Relaxed surfaces of CTeIn (P-6m2)

Miller indices refer to the conventional cell with roughly a = 4.3 Å, c = 30.5 Å. A slab's termination, or an adsorbate's site, needn't be the most stable one. Unless it was free, the lattice is the bulk crystal's, which may come from another functional.

A (0001) slab (6 C, 6 In and 6 Te atoms), relaxed in r2SCAN+rVV10 with the first 8 atoms held:
18
Lattice="4.2679 0 0 -2.134 3.6961 0 0 0 41.5199" pbc="T T F"
Te 0 0 12.754
Te 0 2.464 16.162
In 0 0 17.566
In 0 0 20.343
Te 0 2.464 21.747
Te 0 0 25.155
In 0 2.464 26.56
In 0 2.464 29.336
Te 0 0 7.169
In 0 2.464 8.572
In 0 2.464 11.349
Te 0 0 30.739
C 1.423 0 34.361
C 2.845 0 34.361
C -0.712 1.232 34.361
C 0.712 1.232 34.361
C -1.423 2.464 34.361
C 1.423 2.464 34.361

A (0001) slab (6 C, 6 In and 6 Te atoms), relaxed in r2SCAN+rVV10 with the first 12 atoms held:
18
Lattice="4.2679 0 0 -2.134 3.6961 0 0 0 41.7229" pbc="T T F"
Te 0 2.464 12.756
Te 0 0 16.164
In 0 2.464 17.568
In 0 2.464 20.344
Te 0 0 21.747
C 1.423 0 25.358
C 2.844 0 25.358
C -0.712 1.233 25.358
C 0.712 1.233 25.358
C -1.422 2.463 25.358
C 1.422 2.463 25.358
Te 0 0 28.969
Te 0 2.464 7.172
In 0 0 8.575
In 0 0 11.351
In 0 2.464 30.372
In 0 2.464 33.148
Te 0 0 34.551
